Relaxed structures: AuAl with Fe on 1 of 12 Au sites and Ga on 1 of 12 Al sites

The cell and atoms relaxed within their starting symmetry. The learned potential PET-MAD chose the sites of any additives.

The crystal (Al11Au11FeGa), relaxed in r2SCAN:
24
Lattice="7.0405 0.0144 0.15 -1.7412 7.0139 -0.0592 -1.8941 -4.0039 8.21" pbc="T T T"
Au -1.218 5.592 0.126
Al 1.311 6.2 1.046
Au 3.103 4.263 1.215
Al 1.432 2.32 1.442
Ga 5.595 3.263 1.481
Fe 3.875 1.498 1.691
Al 5.656 -0.271 1.771
Au 1.194 0.082 2.636
Au 0.423 4.328 2.846
Al 2.941 4.721 3.741
Au 4.771 2.932 4.017
Al 3.073 0.986 4.109
Al 0.284 2.083 4.129
Au -1.428 0.122 4.164
Al 0.379 -1.69 4.552
Au 2.923 -1.288 5.425
Au 2.147 2.949 5.683
Al -2.298 3.316 6.404
Au -0.458 1.534 6.688
Al -2.202 -0.353 6.752
Al 2.082 0.673 6.913
Au 0.343 -1.308 7.129
Al 2.202 -3.057 7.479
Au 4.731 -2.6 8.171
